Relaxed structures from a DFT study of an adatom of Cl on free-standing monolayer 2H-MoS2

They can include metastable forms and reference structures, such as a clean host or a free molecule. Learned potentials proposed many of the starting structures, and made any amorphous part.

A slab (ClMo36S72, charge +2, net moment 1 μB), relaxed in r2SCAN+rVV10:
109
Lattice="19.0338 0 0 -9.5169 16.4837 0 0 0 19" pbc="T T F"
S 3.182 1.833 7.004
S 6.347 1.833 7.002
S 9.517 1.833 7.001
S 12.687 1.833 7.003
S 15.852 1.833 7.005
S -1.593 4.585 7.005
S 1.592 4.586 7.004
S 4.759 4.578 7.005
S 7.931 4.58 7
S 11.103 4.579 7
S 14.275 4.578 7.006
S -3.175 7.326 7.002
S 0 7.321 7.006
S 3.175 7.326 7.002
S 6.346 7.325 6.999
S 9.517 7.325 6.999
S 12.688 7.324 6.999
S -4.76 10.071 7
S -1.587 10.07 7.002
S 1.587 10.07 7.002
S 4.76 10.072 7
S 7.932 10.072 6.999
S 11.102 10.072 6.999
S -6.345 12.817 7.002
S -3.175 12.82 7.002
S 0 12.82 7.002
S 3.175 12.82 7.002
S 6.345 12.817 7.002
S 9.517 12.82 7.005
S -7.927 15.558 7.004
S -4.762 15.569 7.006
S -1.588 15.57 7.002
S 1.588 15.57 7.002
S 4.762 15.57 7.006
S 7.927 15.558 7.004
S 0 1.831 7.051
Mo 3.171 0 8.563
Mo 6.345 0.002 8.557
Mo 9.517 0.002 8.555
Mo 12.689 0.002 8.558
Mo 15.863 0 8.564
Mo 4.768 2.746 8.562
Mo 7.933 2.75 8.555
Mo 11.101 2.75 8.556
Mo 14.266 2.746 8.563
Mo 1.63 2.772 8.572
Mo 17.404 2.772 8.574
Mo -3.176 5.502 8.563
Mo 0 5.492 8.563
Mo 3.176 5.502 8.562
Mo 6.348 5.496 8.556
Mo 9.517 5.495 8.553
Mo 12.686 5.496 8.556
Mo -1.589 8.24 8.557
Mo 1.589 8.24 8.557
Mo 4.762 8.241 8.555
Mo 7.932 8.241 8.553
Mo 11.102 8.241 8.553
Mo 14.272 8.241 8.555
Mo -3.174 10.987 8.554
Mo 0 10.987 8.554
Mo 3.174 10.987 8.555
Mo 6.346 10.985 8.555
Mo 9.517 10.985 8.556
Mo 12.688 10.985 8.555
Mo -7.926 13.728 8.562
Mo -4.76 13.734 8.557
Mo -1.588 13.737 8.554
Mo 1.587 13.737 8.555
Mo 4.76 13.734 8.558
Mo 7.925 13.728 8.563
Mo 9.517 16.432 8.572
S 0.001 1.83 9.997
S 3.199 1.83 10.124
S 6.355 1.831 10.114
S 9.517 1.833 10.109
S 12.679 1.831 10.114
S 15.836 1.83 10.125
S -1.598 4.601 10.125
S 1.599 4.601 10.124
S 4.767 4.583 10.115
S 7.933 4.58 10.109
S 11.1 4.581 10.11
S 14.266 4.583 10.116
S -3.178 7.334 10.114
S 0 7.328 10.113
S 3.178 7.334 10.114
S 6.348 7.327 10.109
S 9.517 7.326 10.107
S 12.686 7.327 10.109
S -4.76 10.072 10.108
S -1.587 10.073 10.108
S 1.587 10.073 10.109
S 4.76 10.072 10.109
S 7.931 10.069 10.109
S 11.102 10.069 10.109
S -6.34 12.811 10.113
S -3.173 12.819 10.108
S 0 12.82 10.106
S 3.172 12.819 10.109
S 6.34 12.811 10.114
S 9.517 12.81 10.115
S -7.917 15.545 10.124
S 7.917 15.545 10.124
S -4.756 15.566 10.113
S -1.586 15.568 10.109
S 1.585 15.568 10.109
S 4.756 15.566 10.114
Cl 0.008 1.826 12.001

A slab (ClMo36S72, charge +1), relaxed in r2SCAN+rVV10:
109
Lattice="19.0338 0 0 -9.5169 16.4837 0 0 0 19" pbc="T T F"
S -0.007 1.842 7.004
S 3.18 1.842 7.004
S 6.348 1.833 7.004
S 9.518 1.833 6.996
S 12.689 1.833 6.996
S 15.859 1.833 7.004
S -1.589 4.582 7
S 1.587 4.578 7.004
S 4.762 4.582 7
S 7.933 4.579 6.996
S 11.104 4.579 6.995
S 14.274 4.579 6.996
S -3.173 7.326 6.997
S 0 7.326 6.998
S 3.173 7.326 6.998
S 6.346 7.325 6.997
S 9.518 7.324 6.996
S 12.689 7.324 6.996
S -4.757 10.069 7
S -1.586 10.073 6.998
S 1.587 10.073 6.997
S 4.76 10.073 6.998
S 7.93 10.069 7
S 11.103 10.071 7.004
S -6.339 12.81 7.004
S -3.173 12.821 7.004
S 0 12.821 6.998
S 3.173 12.821 6.998
S 6.346 12.821 7.004
S 9.512 12.81 7.004
S -7.931 15.568 7.044
S -4.746 15.569 7.003
S -1.581 15.569 7
S 1.587 15.569 6.997
S 4.754 15.569 7
S 7.919 15.569 7.004
Mo 3.216 0.025 8.571
Mo 6.356 -0.001 8.562
Mo 9.521 0.003 8.554
Mo 12.686 0.002 8.554
Mo 15.851 -0.001 8.562
Mo 18.991 0.025 8.571
Mo 1.587 2.748 8.563
Mo 7.936 2.75 8.556
Mo 11.104 2.749 8.553
Mo 14.271 2.75 8.556
Mo -1.59 2.758 8.562
Mo 4.764 2.758 8.561
Mo -0.002 5.497 8.557
Mo 3.175 5.496 8.557
Mo 6.349 5.496 8.554
Mo 9.519 5.494 8.553
Mo 12.689 5.494 8.553
Mo 15.858 5.496 8.554
Mo -1.586 8.241 8.554
Mo 1.587 8.242 8.554
Mo 4.76 8.241 8.554
Mo 7.932 8.238 8.554
Mo 11.104 8.237 8.556
Mo 14.275 8.238 8.554
Mo -6.338 10.98 8.562
Mo -3.172 10.986 8.557
Mo 0 10.989 8.554
Mo 3.173 10.989 8.554
Mo 6.345 10.986 8.557
Mo 9.511 10.98 8.562
Mo -4.757 13.736 8.562
Mo -1.583 13.738 8.557
Mo 1.587 13.737 8.554
Mo 4.756 13.738 8.557
Mo 7.93 13.736 8.563
Mo 11.103 13.687 8.571
S -7.931 15.569 9.988
S 6.356 1.838 10.115
S 9.521 1.834 10.111
S 12.686 1.834 10.111
S 15.851 1.838 10.115
S -0.013 1.856 10.123
S 3.186 1.856 10.122
S -1.592 4.59 10.114
S 1.587 4.585 10.114
S 4.765 4.59 10.114
S 7.935 4.581 10.111
S 11.104 4.579 10.11
S 14.272 4.581 10.111
S -3.173 7.326 10.111
S 0 7.329 10.111
S 3.173 7.329 10.111
S 6.346 7.326 10.111
S 9.518 7.322 10.111
S 12.689 7.322 10.111
S -4.751 10.062 10.115
S -1.584 10.072 10.111
S 1.587 10.073 10.109
S 4.757 10.072 10.111
S 7.924 10.062 10.115
S 11.103 10.061 10.116
S -6.329 12.797 10.123
S -3.167 12.818 10.114
S 0.003 12.82 10.111
S 3.171 12.82 10.111
S 6.339 12.817 10.114
S 9.502 12.797 10.123
S -4.73 15.567 10.123
S -1.573 15.568 10.115
S 1.587 15.569 10.111
S 4.746 15.568 10.115
S 7.903 15.567 10.123
Cl -7.931 15.571 12.005

A slab (ClMo36S72, net moment 1 μB), relaxed in r2SCAN+rVV10:
109
Lattice="19.0338 0 0 -9.5169 16.4837 0 0 0 19" pbc="T T F"
S -0.001 1.836 6.763
S 3.174 1.836 6.763
S 6.345 1.832 6.767
S 9.518 1.832 6.767
S 12.689 1.832 6.767
S 15.861 1.832 6.767
S -1.586 4.581 6.767
S 1.587 4.58 6.767
S 4.759 4.581 6.767
S 7.931 4.58 6.767
S 11.103 4.58 6.767
S 14.275 4.58 6.767
S -3.172 7.327 6.767
S 0.001 7.327 6.768
S 3.173 7.327 6.768
S 6.345 7.327 6.767
S 9.517 7.327 6.767
S 12.69 7.326 6.767
S -4.757 10.073 6.767
S -1.585 10.074 6.768
S 1.587 10.074 6.768
S 4.758 10.074 6.768
S 7.93 10.073 6.767
S 11.103 10.074 6.767
S -6.342 12.818 6.763
S -3.171 12.821 6.767
S 0.001 12.821 6.768
S 3.172 12.821 6.768
S 6.344 12.821 6.768
S 9.515 12.818 6.763
S -7.93 15.569 6.759
S -4.754 15.568 6.763
S -1.584 15.568 6.767
S 1.587 15.568 6.767
S 4.757 15.568 6.767
S 7.927 15.568 6.763
Mo 3.18 0.005 8.318
Mo 6.347 0 8.322
Mo 9.518 0.001 8.323
Mo 12.689 0.001 8.323
Mo 15.86 0 8.322
Mo 19.027 0.005 8.318
Mo 1.587 2.747 8.322
Mo 7.931 2.748 8.322
Mo 11.103 2.748 8.323
Mo 14.275 2.748 8.322
Mo -1.586 2.75 8.322
Mo 4.759 2.75 8.322
Mo -3.172 5.496 8.323
Mo 0 5.496 8.323
Mo 3.173 5.496 8.323
Mo 6.345 5.496 8.323
Mo 9.517 5.495 8.323
Mo 12.69 5.495 8.323
Mo -4.758 8.242 8.323
Mo -1.586 8.243 8.323
Mo 1.587 8.243 8.324
Mo 4.759 8.243 8.324
Mo 7.931 8.242 8.323
Mo 11.103 8.242 8.322
Mo -6.342 10.989 8.322
Mo -3.172 10.989 8.323
Mo 0 10.99 8.324
Mo 3.173 10.99 8.324
Mo 6.345 10.989 8.323
Mo 9.515 10.989 8.322
Mo -4.759 13.738 8.322
Mo -1.585 13.737 8.323
Mo 1.587 13.737 8.323
Mo 4.758 13.737 8.323
Mo 7.932 13.737 8.322
Mo 11.103 13.728 8.318
S -7.93 15.569 9.823
S -0.002 1.836 9.879
S 3.175 1.836 9.879
S 6.345 1.832 9.878
S 9.517 1.832 9.878
S 12.689 1.833 9.879
S 15.861 1.833 9.878
S -1.586 4.581 9.879
S 1.587 4.579 9.879
S 4.759 4.581 9.879
S 7.931 4.579 9.879
S 11.103 4.579 9.878
S 14.275 4.579 9.879
S -3.172 7.327 9.879
S 0 7.327 9.88
S 3.173 7.327 9.88
S 6.345 7.327 9.879
S 9.518 7.327 9.879
S 12.689 7.327 9.879
S -4.757 10.073 9.879
S -1.586 10.074 9.879
S 1.587 10.074 9.88
S 4.759 10.074 9.88
S 7.931 10.073 9.879
S 11.104 10.074 9.878
S -6.342 12.818 9.879
S -3.173 12.822 9.879
S 0 12.821 9.879
S 3.173 12.821 9.88
S 6.346 12.822 9.879
S 9.515 12.818 9.879
S -4.754 15.569 9.879
S -1.585 15.569 9.879
S 1.586 15.569 9.879
S 4.758 15.569 9.879
S 7.927 15.569 9.879
Cl -7.918 15.566 12.241

A slab (ClMo36S72, charge -1), relaxed in r2SCAN+rVV10:
109
Lattice="19.0338 0 0 -9.5169 16.4837 0 0 0 19" pbc="T T F"
S -0.009 1.828 6.744
S 3.171 1.828 6.74
S 6.345 1.829 6.743
S 9.519 1.829 6.746
S 12.692 1.828 6.745
S 15.87 1.828 6.748
S 1.581 4.58 6.742
S 4.757 4.578 6.742
S 7.932 4.577 6.745
S 11.106 4.577 6.748
S 14.28 4.58 6.747
S -0.003 7.323 6.75
S 3.169 7.327 6.744
S 6.344 7.326 6.744
S 9.519 7.326 6.746
S 12.692 7.326 6.748
S -4.757 10.072 6.748
S -1.586 10.072 6.748
S 1.585 10.073 6.746
S 4.756 10.075 6.743
S 7.931 10.075 6.742
S 11.106 10.073 6.744
S -6.345 12.822 6.746
S -3.172 12.82 6.746
S 0.001 12.82 6.747
S 3.173 12.824 6.747
S 6.342 12.825 6.74
S 9.52 12.824 6.74
S -7.937 15.572 6.749
S -4.761 15.567 6.745
S -1.585 15.566 6.746
S 1.59 15.568 6.748
S 7.93 15.579 6.743
S -1.587 4.572 6.755
S -3.17 7.323 6.752
S 4.765 15.572 6.752
Mo 3.169 0 8.301
Mo 6.344 -0.002 8.299
Mo 12.693 0 8.305
Mo 15.871 0.005 8.313
Mo 19.026 0.005 8.311
Mo 1.58 2.743 8.288
Mo 4.757 2.745 8.296
Mo 7.931 2.745 8.3
Mo 11.105 2.745 8.301
Mo 14.282 2.744 8.293
Mo 17.449 2.738 8.315
Mo -3.171 5.492 8.309
Mo -0.001 5.492 8.305
Mo 3.17 5.494 8.297
Mo 6.344 5.494 8.298
Mo 9.518 5.494 8.301
Mo 12.692 5.494 8.303
Mo -4.757 8.241 8.305
Mo -1.586 8.242 8.306
Mo 1.585 8.242 8.302
Mo 4.757 8.243 8.298
Mo 7.931 8.243 8.298
Mo 11.105 8.242 8.301
Mo -6.344 10.99 8.301
Mo -3.172 10.989 8.302
Mo 0 10.989 8.302
Mo 3.172 10.99 8.3
Mo 6.344 10.991 8.295
Mo 9.518 10.991 8.296
Mo -7.932 13.739 8.301
Mo -4.758 13.736 8.301
Mo -1.586 13.735 8.301
Mo 1.586 13.736 8.303
Mo 4.76 13.739 8.302
Mo 7.931 13.744 8.287
Mo 0.001 16.482 8.302
S -0.002 1.828 9.876
S 3.165 1.833 9.853
S 6.341 1.83 9.854
S 9.518 1.83 9.857
S 12.697 1.832 9.858
S 15.867 1.828 9.877
S -1.585 4.573 9.868
S 1.585 4.571 9.855
S 4.756 4.576 9.851
S 7.93 4.578 9.855
S 11.105 4.577 9.857
S 14.278 4.571 9.86
S -3.171 7.324 9.862
S 0.001 7.324 9.86
S 3.172 7.324 9.855
S 6.344 7.326 9.853
S 9.516 7.327 9.855
S 12.69 7.325 9.859
S -4.759 10.075 9.858
S -1.586 10.074 9.859
S 1.587 10.073 9.857
S 4.76 10.076 9.854
S 7.931 10.077 9.851
S 11.101 10.077 9.855
S -6.346 12.823 9.856
S -3.172 12.821 9.857
S 0 12.821 9.858
S 3.175 12.822 9.857
S 6.351 12.826 9.852
S 9.512 12.827 9.852
S -7.935 15.571 9.862
S -4.761 15.568 9.855
S -1.587 15.567 9.856
S 1.588 15.568 9.859
S 4.764 15.57 9.864
S 7.932 15.572 9.873
Cl 17.459 0.922 12.26

A slab (ClMo36S72, charge -1), relaxed in r2SCAN+rVV10:
109
Lattice="19.0338 0 0 -9.5169 16.4837 0 0 0 19" pbc="T T F"
S 0.001 1.829 6.679
S 3.169 1.828 6.689
S 6.344 1.828 6.692
S 9.518 1.828 6.694
S 12.691 1.829 6.692
S 15.867 1.829 6.689
S -1.584 4.577 6.689
S 1.585 4.576 6.688
S 4.757 4.577 6.69
S 7.931 4.577 6.692
S 11.104 4.577 6.692
S 14.278 4.578 6.69
S -3.171 7.326 6.692
S 0 7.327 6.691
S 3.171 7.326 6.691
S 6.343 7.326 6.691
S 9.517 7.326 6.692
S 12.691 7.327 6.692
S -4.757 10.075 6.694
S -1.585 10.074 6.695
S 1.586 10.074 6.694
S 4.758 10.075 6.693
S 7.93 10.075 6.691
S 11.104 10.075 6.691
S -6.345 12.823 6.692
S -3.171 12.82 6.695
S 0 12.82 6.696
S 3.172 12.821 6.694
S 6.346 12.823 6.691
S 9.518 12.826 6.691
S -7.932 15.568 6.681
S -4.76 15.566 6.692
S -1.586 15.565 6.696
S 1.587 15.566 6.695
S 4.761 15.567 6.691
S 7.933 15.569 6.679
Mo 0 0 8.242
Mo 12.693 -0.002 8.248
Mo -1.577 2.743 8.241
Mo 1.579 2.742 8.24
Mo 4.757 2.745 8.243
Mo 7.93 2.745 8.248
Mo 11.105 2.745 8.248
Mo 14.279 2.745 8.243
Mo -3.17 5.493 8.245
Mo 0.001 5.493 8.244
Mo 3.171 5.493 8.245
Mo 6.343 5.493 8.246
Mo 9.517 5.494 8.247
Mo 12.692 5.494 8.246
Mo -4.757 8.242 8.248
Mo -1.585 8.242 8.248
Mo 1.586 8.242 8.248
Mo 4.757 8.242 8.247
Mo 7.93 8.243 8.246
Mo 11.104 8.243 8.247
Mo -6.345 10.991 8.248
Mo 3.172 10.989 8.249
Mo 6.345 10.991 8.247
Mo 9.517 10.991 8.244
Mo -7.93 13.746 8.244
Mo -4.759 13.736 8.249
Mo 4.76 13.736 8.247
Mo 7.931 13.747 8.243
Mo -6.353 16.478 8.243
Mo -3.174 16.482 8.249
Mo 6.354 16.479 8.242
Mo -3.172 10.989 8.25
Mo 0 10.989 8.251
Mo -1.586 13.735 8.252
Mo 1.587 13.735 8.251
Mo 0.001 16.481 8.251
S 0.001 1.817 9.81
S 3.165 1.827 9.801
S 6.34 1.83 9.802
S 9.518 1.83 9.804
S 12.695 1.83 9.802
S 15.871 1.827 9.801
S -1.581 4.573 9.801
S 1.583 4.572 9.8
S 4.755 4.575 9.8
S 7.93 4.578 9.802
S 11.105 4.578 9.802
S 14.279 4.575 9.801
S -3.171 7.323 9.803
S 0.001 7.323 9.802
S 3.171 7.323 9.802
S 6.344 7.326 9.801
S 9.517 7.327 9.801
S 12.69 7.326 9.802
S -4.76 10.074 9.804
S -1.586 10.072 9.805
S 1.587 10.072 9.805
S 4.76 10.075 9.803
S 7.932 10.077 9.801
S 11.101 10.077 9.802
S -6.348 12.826 9.804
S -3.174 12.821 9.806
S 0.001 12.82 9.807
S 3.176 12.821 9.805
S 6.349 12.827 9.803
S 9.517 12.829 9.802
S -7.945 15.576 9.811
S -4.766 15.567 9.804
S -1.588 15.567 9.806
S 1.59 15.567 9.806
S 4.768 15.567 9.803
S 7.945 15.576 9.811
Cl 9.495 16.475 12.321

A slab (ClMo36S72, charge -1), relaxed in HSE06:
109
Lattice="18.902 0 0 -9.451 16.3696 0 0 0 19" pbc="T T F"
S -0.01 1.813 6.732
S 3.147 1.814 6.728
S 6.3 1.816 6.73
S 9.452 1.816 6.73
S 12.604 1.814 6.729
S 15.761 1.813 6.733
S -1.575 4.539 6.739
S 1.569 4.547 6.728
S 4.723 4.546 6.728
S 7.876 4.545 6.729
S 11.029 4.546 6.729
S 14.182 4.547 6.729
S -3.148 7.273 6.735
S -0.003 7.273 6.735
S 3.147 7.276 6.73
S 6.299 7.276 6.728
S 9.453 7.276 6.729
S 12.605 7.276 6.731
S -4.724 10.004 6.734
S -1.575 10.003 6.736
S 1.574 10.004 6.734
S 4.723 10.006 6.73
S 7.876 10.006 6.728
S 11.029 10.006 6.73
S -6.301 12.735 6.734
S -3.15 12.732 6.735
S 0 12.732 6.735
S 3.151 12.735 6.734
S 6.298 12.737 6.728
S 9.454 12.737 6.728
S -7.883 15.464 6.738
S -4.728 15.459 6.734
S -1.575 15.458 6.734
S 1.578 15.459 6.734
S 4.732 15.464 6.738
S 7.876 15.471 6.732
Mo 3.148 0 8.281
Mo 6.3 -0.001 8.279
Mo 9.452 -0.001 8.28
Mo 12.604 0 8.281
Mo 15.76 0.005 8.292
Mo 18.894 0.005 8.292
Mo 1.568 2.724 8.268
Mo 4.723 2.727 8.274
Mo 7.876 2.727 8.276
Mo 11.028 2.727 8.275
Mo 14.184 2.724 8.269
Mo 17.327 2.719 8.293
Mo -3.149 5.454 8.282
Mo -0.001 5.454 8.282
Mo 3.148 5.455 8.275
Mo 6.3 5.456 8.274
Mo 9.452 5.456 8.275
Mo 12.604 5.455 8.276
Mo -4.724 8.185 8.28
Mo -1.575 8.185 8.283
Mo 1.574 8.184 8.28
Mo 4.724 8.185 8.276
Mo 7.876 8.186 8.275
Mo 11.028 8.186 8.277
Mo -6.3 10.914 8.28
Mo -3.15 10.913 8.282
Mo 0 10.913 8.282
Mo 3.15 10.914 8.28
Mo 6.301 10.916 8.275
Mo 9.451 10.915 8.275
Mo -7.877 13.644 8.281
Mo -4.725 13.641 8.282
Mo -1.575 13.641 8.282
Mo 1.575 13.641 8.282
Mo 4.727 13.643 8.281
Mo 7.876 13.65 8.268
S -0.004 1.816 9.847
S 3.143 1.821 9.824
S 6.298 1.82 9.824
S 9.453 1.82 9.824
S 12.609 1.821 9.825
S 15.756 1.816 9.847
S -1.575 4.543 9.835
S 1.574 4.539 9.824
S 4.723 4.546 9.821
S 7.876 4.547 9.822
S 11.028 4.546 9.822
S 14.179 4.539 9.825
S -3.15 7.273 9.829
S 0 7.273 9.829
S 3.15 7.273 9.824
S 6.301 7.275 9.822
S 9.451 7.275 9.822
S 12.602 7.273 9.825
S -4.726 10.003 9.828
S -1.575 10.003 9.83
S 1.576 10.003 9.828
S 4.728 10.005 9.824
S 7.876 10.006 9.821
S 11.024 10.005 9.824
S -6.303 12.733 9.828
S -3.151 12.732 9.83
S 0.001 12.732 9.83
S 3.153 12.733 9.829
S 6.306 12.737 9.824
S 9.446 12.738 9.824
S -7.879 15.462 9.834
S -4.728 15.462 9.828
S -1.575 15.461 9.828
S 1.577 15.461 9.829
S 4.729 15.462 9.834
S 7.876 15.465 9.847
Cl 17.326 0.909 12.272

A slab (ClMo36S72, charge -1), relaxed in HSE06:
109
Lattice="18.902 0 0 -9.451 16.3696 0 0 0 19" pbc="T T F"
S 0 1.816 6.661
S 3.145 1.816 6.667
S 6.299 1.817 6.668
S 9.451 1.817 6.669
S 12.603 1.817 6.668
S 15.757 1.816 6.668
S -1.573 4.544 6.668
S 1.574 4.544 6.668
S 4.723 4.547 6.668
S 7.875 4.547 6.669
S 11.027 4.547 6.669
S 14.179 4.547 6.668
S -3.149 7.275 6.67
S 0 7.275 6.669
S 3.149 7.275 6.67
S 6.299 7.276 6.669
S 9.451 7.277 6.669
S 12.603 7.276 6.669
S -4.725 10.005 6.67
S -1.575 10.004 6.67
S 1.575 10.004 6.67
S 4.725 10.005 6.67
S 7.875 10.006 6.668
S 11.027 10.006 6.668
S -6.302 12.735 6.668
S -3.15 12.732 6.67
S 0 12.732 6.67
S 3.151 12.732 6.669
S 6.303 12.735 6.668
S 9.451 12.738 6.668
S -7.878 15.462 6.661
S -4.729 15.46 6.668
S -1.576 15.459 6.67
S 1.577 15.459 6.67
S 4.729 15.46 6.668
S 7.879 15.462 6.66
Mo 0 0 8.216
Mo 6.298 -0.001 8.216
Mo 9.451 -0.001 8.217
Mo 12.604 -0.001 8.216
Mo -1.567 2.724 8.213
Mo 1.568 2.723 8.213
Mo 4.723 2.727 8.213
Mo 7.875 2.727 8.215
Mo 11.028 2.727 8.215
Mo 14.179 2.727 8.213
Mo -3.148 5.455 8.216
Mo 0 5.456 8.215
Mo 3.149 5.455 8.215
Mo 6.299 5.456 8.215
Mo 9.451 5.457 8.215
Mo 12.603 5.456 8.215
Mo -4.724 8.186 8.216
Mo -1.574 8.185 8.217
Mo 1.575 8.185 8.217
Mo 4.725 8.186 8.216
Mo 7.875 8.187 8.215
Mo 11.027 8.187 8.215
Mo -6.301 10.916 8.216
Mo -3.15 10.914 8.217
Mo 0 10.913 8.218
Mo 3.15 10.914 8.217
Mo 6.301 10.916 8.215
Mo 9.451 10.916 8.213
Mo -4.726 13.642 8.216
Mo -1.575 13.641 8.217
Mo 1.576 13.641 8.217
Mo 4.727 13.642 8.215
Mo -7.876 13.651 8.213
Mo 7.877 13.651 8.213
Mo -6.309 16.366 8.213
Mo 6.309 16.366 8.213
S 0 1.804 9.775
S 3.144 1.815 9.764
S 6.296 1.818 9.762
S 9.451 1.818 9.763
S 12.606 1.818 9.762
S 15.759 1.815 9.764
S -1.571 4.541 9.764
S 1.572 4.541 9.764
S 4.723 4.544 9.762
S 7.875 4.547 9.762
S 11.028 4.547 9.762
S 14.18 4.544 9.762
S -3.149 7.273 9.764
S 0 7.273 9.764
S 3.149 7.273 9.764
S 6.3 7.276 9.763
S 9.451 7.277 9.762
S 12.602 7.276 9.763
S -4.727 10.006 9.764
S -1.575 10.004 9.765
S 1.576 10.004 9.765
S 4.727 10.006 9.764
S 7.877 10.008 9.762
S 11.025 10.008 9.762
S -6.304 12.738 9.764
S -3.152 12.733 9.764
S 0 12.732 9.765
S 3.153 12.733 9.764
S 6.305 12.739 9.764
S 9.451 12.74 9.763
S -7.889 15.468 9.775
S -4.733 15.46 9.764
S -1.577 15.46 9.764
S 1.578 15.46 9.764
S 4.733 15.46 9.764
S 7.889 15.468 9.775
Cl 9.443 16.355 12.34

A slab (ClMo36S72, charge +1), relaxed in HSE06:
109
Lattice="18.902 0 0 -9.451 16.3696 0 0 0 19" pbc="T T F"
S -0.006 1.825 7.019
S 3.157 1.825 7.019
S 6.302 1.819 7.013
S 9.451 1.82 7.001
S 12.602 1.82 7.001
S 15.751 1.819 7.012
S -1.577 4.548 7.007
S 1.576 4.542 7.013
S 4.728 4.548 7.007
S 7.877 4.546 7.001
S 11.026 4.547 6.998
S 14.176 4.546 7.001
S -3.151 7.275 7.001
S 0 7.273 7.003
S 3.151 7.273 7.003
S 6.302 7.275 7.001
S 9.452 7.274 7.001
S 12.601 7.274 7.001
S -4.725 10.001 7.007
S -1.577 10.004 7.002
S 1.576 10.003 7.001
S 4.728 10.004 7.003
S 7.876 10.001 7.007
S 11.026 10.003 7.013
S -6.299 12.723 7.019
S -3.154 12.734 7.012
S -0.001 12.733 7.002
S 3.152 12.733 7.003
S 6.306 12.734 7.013
S 9.449 12.723 7.019
S -4.717 15.463 7.019
S -1.572 15.461 7.007
S 1.576 15.461 7.001
S 4.724 15.461 7.007
S 7.868 15.463 7.019
S -7.875 15.459 7.074
Mo 11.026 2.729 8.548
Mo 9.452 5.456 8.548
Mo 12.601 5.456 8.548
Mo -1.575 8.184 8.55
Mo 1.576 8.184 8.55
Mo 0 10.913 8.549
Mo 3.151 10.913 8.55
Mo 1.576 13.642 8.55
Mo 3.195 0.026 8.584
Mo 9.455 0.002 8.551
Mo 12.598 0.002 8.551
Mo 15.74 -0.001 8.564
Mo 18.857 0.026 8.584
Mo -1.58 2.739 8.564
Mo 1.576 2.728 8.569
Mo 4.731 2.739 8.564
Mo 7.88 2.73 8.553
Mo 14.172 2.73 8.553
Mo -0.002 5.458 8.555
Mo 3.153 5.458 8.555
Mo 6.305 5.458 8.551
Mo 15.748 5.458 8.551
Mo 4.726 8.184 8.55
Mo 7.876 8.18 8.551
Mo 11.027 8.18 8.553
Mo 14.177 8.181 8.551
Mo -6.293 10.903 8.564
Mo -3.15 10.91 8.555
Mo 6.301 10.91 8.555
Mo 9.444 10.903 8.564
Mo -4.725 13.641 8.568
Mo -1.572 13.642 8.555
Mo 4.723 13.642 8.555
Mo 7.876 13.641 8.569
Mo 11.026 13.59 8.585
Mo -3.138 16.368 8.564
S -7.876 15.461 10.006
S 3.168 1.85 10.122
S 6.315 1.826 10.108
S 9.456 1.821 10.099
S 12.597 1.821 10.099
S 15.738 1.827 10.108
S -0.016 1.85 10.121
S 7.881 4.55 10.099
S 11.027 4.547 10.096
S 14.172 4.55 10.099
S -1.582 4.562 10.105
S 1.576 4.557 10.107
S 4.734 4.562 10.106
S -3.15 7.275 10.099
S 0 7.279 10.1
S 3.151 7.279 10.1
S 6.301 7.275 10.099
S 9.451 7.27 10.099
S 12.602 7.27 10.099
S -4.716 9.99 10.105
S -1.572 10.001 10.1
S 1.575 10.003 10.097
S 4.722 10.001 10.1
S 7.867 9.989 10.106
S 11.027 9.987 10.108
S -6.281 12.702 10.122
S -3.141 12.727 10.106
S 0.004 12.73 10.1
S 3.147 12.73 10.1
S 6.292 12.726 10.107
S 9.433 12.701 10.122
S -4.69 15.458 10.121
S -1.558 15.459 10.105
S 1.575 15.46 10.099
S 4.709 15.459 10.105
S 7.841 15.458 10.121
Cl -7.887 15.473 12.002
